Relaxed structures: P3121 GeO2(10-10) on R-3m RbLuO2(0001)

2 cells of GeO2(10-10) on 6 of RbLuO2(0001), with [0001] along [1-100]; the film is strained by +3.2% and +2.5% in the plane and −1.7% along its normal. The learned potential PET-MAD placed the film on the substrate, for up to three pairs of terminations. DFT then relaxed up to 6 Å on each side of the interface, with the rest of the substrate held and the rest of the film rigid, and the same atoms of each slab alone.

The interface (30 Ge, 18 Lu, 96 O and 18 Rb atoms), relaxed in r2SCAN+rVV10:
162
Lattice="-5.0497 -2.9154 0 5.0497 -8.7463 0 0 0 53.76" pbc="T T F"
Rb 1.591 -8.802 6.641
Rb -0.092 -5.886 6.641
Rb -1.775 -2.971 6.641
O 3.313 -9.748 8.52
O 1.63 -6.832 8.52
O -0.053 -3.917 8.52
O 0.036 -9.696 8.6
O -1.648 -6.78 8.6
O -3.331 -3.865 8.6
Lu 3.375 -7.768 9.6
Lu 1.692 -4.853 9.6
Lu 0.008 -1.937 9.6
Lu 1.668 -10.697 9.704
Lu -0.016 -7.782 9.704
Lu -1.699 -4.866 9.704
O 1.698 -8.737 10.829
O 0.015 -5.821 10.829
O 3.34 -5.846 10.792
O -1.668 -2.906 10.829
O 1.657 -2.93 10.792
O -0.026 -0.015 10.792
Rb 0 -9.718 12.878
Rb -1.683 -6.803 12.878
Rb 1.683 -6.803 12.878
Rb -3.366 -3.887 12.878
Rb 0 -3.887 12.878
Rb -1.683 -0.972 12.878
O 0 -7.774 14.989
O 3.366 -7.774 14.989
O -1.683 -4.859 14.989
O 1.683 -4.859 14.989
O -3.366 -1.944 14.989
O 0 -1.944 14.989
Lu 1.683 -8.746 16.1
Lu 0 -5.831 16.1
Lu 3.366 -5.831 16.1
Lu -1.683 -2.915 16.1
Lu 1.683 -2.915 16.1
Lu 0 0 16.1
O 0 -9.718 17.212
O -1.683 -6.803 17.212
O 1.683 -6.803 17.212
O -3.366 -3.887 17.212
O 0 -3.887 17.212
O -1.683 -0.972 17.212
Rb 0 -7.774 19.323
Rb 3.366 -7.774 19.323
Rb -1.683 -4.859 19.323
Rb 1.683 -4.859 19.323
Rb -3.366 -1.944 19.323
Rb 0 -1.944 19.323
O 0.004 -11.64 21.398
O 1.669 -8.754 21.409
O -1.666 -8.735 21.439
O -3.349 -5.835 21.396
O -0.015 -5.838 21.408
O -1.677 -2.909 21.371
Lu 1.685 -6.801 22.536
Lu -3.349 -3.875 22.477
Lu -0.001 -3.868 22.544
Lu -1.669 -0.979 22.545
Lu -0.012 -9.72 22.616
Lu -1.694 -6.81 22.613
O 0.029 -1.925 23.534
O 3.337 -7.804 23.562
O 0.042 -7.748 23.638
O 1.64 -4.869 23.558
O -1.687 -4.834 23.585
O -3.348 -1.952 23.592
Rb 1.873 -8.833 25.691
Rb -0.013 -5.636 25.672
Rb -3.596 -3.977 25.713
O -2.286 -5.971 27.308
O 0.496 -10.529 27.391
O 1.238 -5.245 28.484
O -1.293 -0.849 28.497
Ge -0.313 -11.027 28.738
Ge -2.888 -6.642 28.686
O 0.758 -8.02 29.172
O -1.804 -3.649 29.184
O 3.525 -6.79 29.522
Ge 1.657 -6.553 29.571
O 0.945 -2.433 29.558
Ge -0.912 -2.176 29.567
O -1.943 -7.073 30.178
Ge -0.604 -8.215 30.287
Ge -3.152 -3.871 30.307
O -4.498 -2.741 30.272
O 0.802 -6.294 31.103
O -1.733 -1.923 31.11
O -0.159 -8.843 31.861
O -2.667 -4.495 31.866
O 3.046 -8.086 32.344
O 0.521 -3.715 32.349
Ge 0.871 -5.405 32.618
Ge -1.654 -1.03 32.618
Ge 3.779 -6.636 33.021
Ge 1.254 -2.263 33.021
O 2.474 -5.505 33.287
O -0.051 -1.132 33.287
O -0.313 -6.215 33.614
O -2.837 -1.842 33.614
O -0.487 -9.822 34.562
O -3.012 -5.449 34.562
Ge 1.229 -9.962 34.912
Ge -1.295 -5.588 34.912
O 1.969 -8.41 35.26
O -0.556 -4.036 35.26
O -1.228 -6.753 36.213
O -3.752 -2.38 36.213
O 1.785 -5.892 36.534
O -0.74 -1.519 36.534
Ge 2.125 -7.587 36.796
Ge -0.4 -3.214 36.796
Ge 2.516 -4.449 37.217
Ge -0.009 -0.076 37.217
O 3.736 -7.691 37.483
O 1.211 -3.318 37.483
O 0.95 -8.402 37.81
O -1.575 -4.029 37.81
O -1.75 -7.635 38.759
O -4.275 -3.262 38.759
Ge -0.033 -7.775 39.108
Ge -2.558 -3.402 39.108
O 0.707 -6.223 39.457
O -1.818 -1.85 39.457
O 0.035 -8.939 40.41
O -2.49 -4.566 40.41
O 3.047 -8.079 40.731
O 0.523 -3.706 40.731
Ge 0.862 -5.401 40.993
Ge -1.662 -1.028 40.993
Ge 3.779 -6.636 41.414
Ge 1.254 -2.263 41.414
O 2.474 -5.505 41.68
O -0.051 -1.132 41.68
O -0.313 -6.215 42.007
O -2.837 -1.842 42.007
O -0.474 -9.839 42.94
O -2.999 -5.466 42.94
Ge 1.239 -9.866 43.272
Ge -1.285 -5.493 43.272
O 1.92 -8.25 43.457
O -0.605 -3.877 43.457
O 1.312 -10.769 44.745
O -1.213 -6.396 44.745
O 1.789 -5.708 44.809
O -0.736 -1.335 44.809
Ge 1.989 -7.435 44.989
Ge -0.536 -3.062 44.989
O 3.5 -7.575 45.851
O 0.975 -3.202 45.851
O 0.658 -8.069 45.971
O -1.867 -3.696 45.971
Ge 4.13 -9.132 46.289
Ge -0.557 -6.846 46.298
Ge 1.605 -4.759 46.289
Ge -3.081 -2.473 46.298
O 2.843 -9.964 47.178
O -1.945 -7.461 47.169
O 0.318 -5.591 47.178
O -4.47 -3.087 47.169

The strained slab of P3121 GeO2(10-10) alone (30 Ge and 60 O atoms), relaxed in r2SCAN+rVV10:
90
Lattice="-5.0497 -2.9154 0 5.0497 -8.7463 0 0 0 33.6" pbc="T T F"
O 0.084 -10.348 6.901
O -2.476 -5.952 6.904
O 1.193 -5.555 7.963
O -1.332 -1.181 7.965
Ge 4.642 -8.43 8.081
Ge 2.108 -4.051 8.08
O 0.707 -8.293 8.808
O -1.818 -3.92 8.81
Ge 1.536 -6.791 9.129
Ge -0.99 -2.418 9.13
O 3.337 -7.104 9.168
O 0.809 -2.734 9.175
O -1.986 -7.334 9.601
O -4.513 -2.964 9.608
Ge -0.747 -8.559 9.736
Ge -3.271 -4.188 9.739
O 0.765 -6.363 10.641
O -1.763 -1.991 10.642
O -0.249 -8.998 11.357
O -2.772 -4.627 11.359
O 2.965 -8.206 11.95
O 0.44 -3.833 11.95
Ge 0.822 -5.521 12.153
Ge -1.703 -1.148 12.153
Ge 3.726 -6.748 12.56
Ge 1.201 -2.375 12.56
O 2.421 -5.617 12.826
O -0.104 -1.243 12.826
O -0.365 -6.327 13.153
O -2.89 -1.954 13.153
O -0.54 -9.934 14.102
O -3.065 -5.561 14.102
Ge 1.177 -10.074 14.451
Ge -1.348 -5.7 14.451
O 1.917 -8.521 14.8
O -0.608 -4.148 14.8
O -1.28 -6.865 15.752
O -3.805 -2.492 15.752
O 1.732 -6.004 16.074
O -0.792 -1.631 16.074
Ge 2.072 -7.699 16.336
Ge -0.452 -3.326 16.336
Ge 2.464 -4.561 16.757
Ge -0.061 -0.188 16.757
O 3.683 -7.803 17.023
O 1.159 -3.43 17.023
O 0.897 -8.514 17.35
O -1.627 -4.14 17.35
O -1.802 -7.747 18.298
O -4.327 -3.374 18.298
Ge -0.085 -7.887 18.648
Ge -2.61 -3.514 18.648
O 0.654 -6.335 18.996
O -1.871 -1.962 18.996
O -0.018 -9.051 19.949
O -2.543 -4.678 19.949
O 2.995 -8.191 20.27
O 0.47 -3.817 20.27
Ge 0.81 -5.513 20.532
Ge -1.715 -1.14 20.532
Ge 3.726 -6.748 20.953
Ge 1.201 -2.375 20.953
O 2.421 -5.617 21.219
O -0.104 -1.243 21.219
O -0.365 -6.327 21.546
O -2.89 -1.954 21.546
O -0.526 -9.951 22.479
O -3.051 -5.578 22.479
Ge 1.187 -9.978 22.811
Ge -1.338 -5.605 22.811
O 1.867 -8.362 22.996
O -0.658 -3.988 22.996
O 1.26 -10.881 24.285
O -1.265 -6.508 24.285
O 1.736 -5.82 24.348
O -0.789 -1.447 24.348
Ge 1.937 -7.547 24.528
Ge -0.588 -3.174 24.528
O 3.447 -7.687 25.391
O 0.922 -3.314 25.391
O 0.606 -8.181 25.511
O -1.919 -3.808 25.511
Ge 4.077 -9.244 25.828
Ge -0.609 -6.958 25.837
Ge 1.553 -4.87 25.828
Ge -3.134 -2.585 25.837
O -1.998 -7.572 26.709
O 0.266 -5.703 26.717
O -4.522 -3.199 26.709
O -2.259 -1.33 26.717

The interface (30 Ge, 18 Lu, 96 O and 18 Rb atoms), relaxed in r2SCAN+rVV10:
162
Lattice="-5.0497 -2.9154 0 5.0497 -8.7463 0 0 0 56" pbc="T T F"
Rb 1.591 -8.802 7.371
Rb -0.092 -5.886 7.371
Rb -1.775 -2.971 7.371
O 0.036 -9.696 9.331
O 3.313 -9.748 9.251
O -1.648 -6.78 9.331
O 1.63 -6.832 9.251
O -3.331 -3.865 9.331
O -0.053 -3.917 9.251
Lu 3.375 -7.768 10.331
Lu 1.692 -4.853 10.331
Lu 0.008 -1.937 10.331
Lu 1.668 -10.697 10.435
Lu -0.016 -7.782 10.435
Lu -1.699 -4.866 10.435
O 3.34 -5.846 11.523
O 1.657 -2.93 11.523
O -0.026 -0.015 11.523
O 1.698 -8.737 11.559
O 0.015 -5.821 11.559
O -1.668 -2.906 11.559
Rb 0 -9.718 13.609
Rb -1.683 -6.803 13.609
Rb 1.683 -6.803 13.609
Rb -3.366 -3.887 13.609
Rb 0 -3.887 13.609
Rb -1.683 -0.972 13.609
O 0 -7.774 15.72
O 3.366 -7.774 15.72
O -1.683 -4.859 15.72
O 1.683 -4.859 15.72
O -3.366 -1.944 15.72
O 0 -1.944 15.72
Lu 1.683 -8.746 16.831
Lu 0 -5.831 16.831
Lu 3.366 -5.831 16.831
Lu -1.683 -2.915 16.831
Lu 1.683 -2.915 16.831
Lu 0 0 16.831
O 0 -9.718 17.942
O -1.683 -6.803 17.942
O 1.683 -6.803 17.942
O -3.366 -3.887 17.942
O 0 -3.887 17.942
O -1.683 -0.972 17.942
Rb 0 -7.774 20.053
Rb 3.366 -7.774 20.053
Rb -1.683 -4.859 20.053
Rb 1.683 -4.859 20.053
Rb -3.366 -1.944 20.053
Rb 0 -1.944 20.053
O 1.658 -8.763 22.129
O -0.021 -5.851 22.119
O -1.71 -2.927 22.12
O 0.018 -11.648 22.17
O -1.659 -8.74 22.17
O -3.343 -5.819 22.158
Lu 3.368 -9.715 23.226
Lu 1.69 -6.805 23.223
Lu 0.006 -3.886 23.205
Lu -0.018 -9.731 23.341
Lu -1.699 -6.816 23.328
Lu -3.385 -3.899 23.324
O 3.316 -7.805 24.31
O 1.638 -4.883 24.284
O -0.043 -1.976 24.287
O 0.047 -7.748 24.386
O -1.637 -4.837 24.362
O -3.322 -1.919 24.381
Rb -1.615 -2.896 26.249
Rb 1.744 -8.708 26.323
Rb 0.092 -5.764 26.253
O -0.77 -7.173 28.835
O 1.949 -6.136 28.829
O -3.307 -2.739 28.84
O -0.583 -1.699 28.83
Ge -1.693 -8.422 29.699
Ge -4.216 -4.005 29.693
Ge 0.476 -6.317 29.798
Ge -2.044 -1.91 29.806
O -0.476 -9.642 30.047
O -3.003 -5.237 30.006
O -0.192 -4.75 30.146
O 2.334 -9.097 30.184
Ge -1.695 -4.628 31.045
Ge 0.827 -8.999 31.075
O 2.628 -5.066 31.225
O 0.12 -0.691 31.238
O 0.596 -7.27 31.279
O -1.904 -2.897 31.262
O 0.752 -9.854 32.579
O -1.777 -5.484 32.551
Ge 0.051 -11.472 32.738
Ge -2.473 -7.102 32.73
O 3.38 -8.519 33.035
O 0.857 -4.148 33.035
O -1.505 -7.842 33.991
O -4.03 -3.469 33.991
O 1.293 -7.105 34.312
O -1.232 -2.732 34.312
Ge 2.591 -8.247 34.574
Ge 0.066 -3.874 34.574
Ge -0.322 -7.017 34.995
Ge -2.847 -2.644 34.995
O 1.875 -9.695 35.261
O -0.65 -5.321 35.261
O 3.884 -7.637 35.588
O 1.359 -3.264 35.588
O -0.48 -7.831 36.537
O -3.005 -3.458 36.537
Ge -1.217 -9.388 36.886
Ge -3.742 -5.015 36.886
O 2.118 -6.337 37.235
O -0.407 -1.964 37.235
O -0.243 -10.029 38.187
O -2.768 -5.656 38.187
O 2.555 -9.292 38.509
O 0.03 -4.919 38.509
Ge 1.328 -6.061 38.771
Ge -1.196 -1.688 38.771
Ge 0.94 -9.204 39.192
Ge -1.585 -4.831 39.192
O 0.613 -7.508 39.458
O -1.912 -3.135 39.458
O 2.621 -5.45 39.785
O 0.096 -1.077 39.785
O 0.782 -10.018 40.733
O -1.743 -5.645 40.733
Ge 0.045 -11.575 41.083
Ge -2.48 -7.201 41.083
O 3.381 -8.524 41.431
O 0.856 -4.151 41.431
O -1.505 -7.842 42.384
O -4.03 -3.469 42.384
O 1.293 -7.105 42.705
O -1.232 -2.732 42.705
Ge 2.591 -8.247 42.967
Ge 0.066 -3.874 42.967
Ge -0.311 -7.018 43.361
Ge -2.836 -2.645 43.361
O 1.842 -9.707 43.601
O -0.683 -5.334 43.601
O 3.668 -7.587 44.174
O 1.144 -3.214 44.174
O -0.354 -7.905 44.847
O -2.879 -3.532 44.847
Ge 3.157 -7.055 45.747
Ge 0.632 -2.682 45.747
O 1.9 -5.845 45.843
O -0.625 -1.472 45.843
O 2.183 -8.524 46.383
Ge 0.379 -8.24 46.394
O -0.341 -4.151 46.383
Ge -2.145 -3.867 46.394
O -0.49 -9.71 46.758
O -3.015 -5.337 46.758
Ge 0.964 -5.487 47.375
Ge -1.561 -1.114 47.375
O 0.005 -6.947 47.488
O -2.52 -2.573 47.488
O 4.093 -9.007 48.621
O 1.569 -4.634 48.621

The strained slab of P3121 GeO2(10-10) alone (30 Ge and 60 O atoms), relaxed in r2SCAN+rVV10:
90
Lattice="-5.0497 -2.9154 0 5.0497 -8.7463 0 0 0 33.6" pbc="T T F"
O -0.869 -7.238 6.911
O 1.909 -6.186 6.915
O -3.394 -2.864 6.911
O -0.615 -1.813 6.915
Ge -1.749 -8.492 7.786
Ge 0.412 -6.399 7.8
Ge -4.274 -4.119 7.786
Ge -2.113 -2.026 7.8
O -0.536 -9.714 8.125
O -3.061 -5.341 8.125
O 2.305 -9.215 8.235
O -0.22 -4.842 8.235
Ge 0.797 -9.073 9.1
Ge -1.727 -4.7 9.1
O 0.592 -7.346 9.286
O 2.636 -5.129 9.338
O -1.932 -2.973 9.286
O 0.112 -0.756 9.338
O 0.734 -9.894 10.629
O -1.791 -5.52 10.629
Ge 0.04 -11.506 10.806
Ge -2.485 -7.133 10.806
O 3.375 -8.55 11.128
O 0.85 -4.177 11.128
O -1.517 -7.861 12.072
O -4.042 -3.487 12.072
O 1.281 -7.124 12.393
O -1.244 -2.751 12.393
Ge 2.579 -8.266 12.656
Ge 0.054 -3.893 12.656
Ge -0.334 -7.036 13.076
Ge -2.859 -2.663 13.076
O 1.864 -9.713 13.343
O -0.661 -5.34 13.343
O 3.872 -7.656 13.669
O 1.347 -3.282 13.669
O -0.492 -7.85 14.618
O -3.017 -3.477 14.618
Ge -1.229 -9.406 14.968
Ge -3.754 -5.033 14.968
O 2.107 -6.356 15.316
O -0.418 -1.983 15.316
O -0.255 -10.047 16.269
O -2.78 -5.674 16.269
O 2.543 -9.31 16.59
O 0.019 -4.937 16.59
Ge 1.317 -6.079 16.852
Ge -1.208 -1.706 16.852
Ge 0.928 -9.222 17.273
Ge -1.596 -4.849 17.273
O 0.601 -7.526 17.539
O -1.924 -3.153 17.539
O 2.61 -5.469 17.866
O 0.085 -1.096 17.866
O 0.771 -10.036 18.815
O -1.754 -5.663 18.815
Ge 0.033 -11.593 19.164
Ge -2.491 -7.22 19.164
O 3.369 -8.542 19.513
O 0.844 -4.169 19.513
O -1.517 -7.861 20.466
O -4.042 -3.487 20.466
O 1.281 -7.124 20.787
O -1.244 -2.751 20.787
Ge 2.579 -8.266 21.049
Ge 0.054 -3.893 21.049
Ge -0.323 -7.036 21.442
Ge -2.848 -2.663 21.442
O 1.83 -9.726 21.683
O -0.695 -5.353 21.683
O 3.657 -7.606 22.255
O 1.132 -3.232 22.255
O -0.366 -7.923 22.928
O -2.89 -3.55 22.928
Ge 3.145 -7.074 23.829
Ge 0.62 -2.7 23.829
O 1.888 -5.864 23.925
O -0.637 -1.491 23.925
O 2.172 -8.542 24.465
Ge 0.368 -8.258 24.476
O -0.353 -4.169 24.465
Ge -2.157 -3.885 24.476
O -0.501 -9.728 24.84
O -3.026 -5.355 24.84
Ge 0.952 -5.505 25.456
Ge -1.573 -1.132 25.456
O -0.007 -6.965 25.569
O -2.532 -2.592 25.569
O 4.082 -9.025 26.702
O 1.557 -4.652 26.702
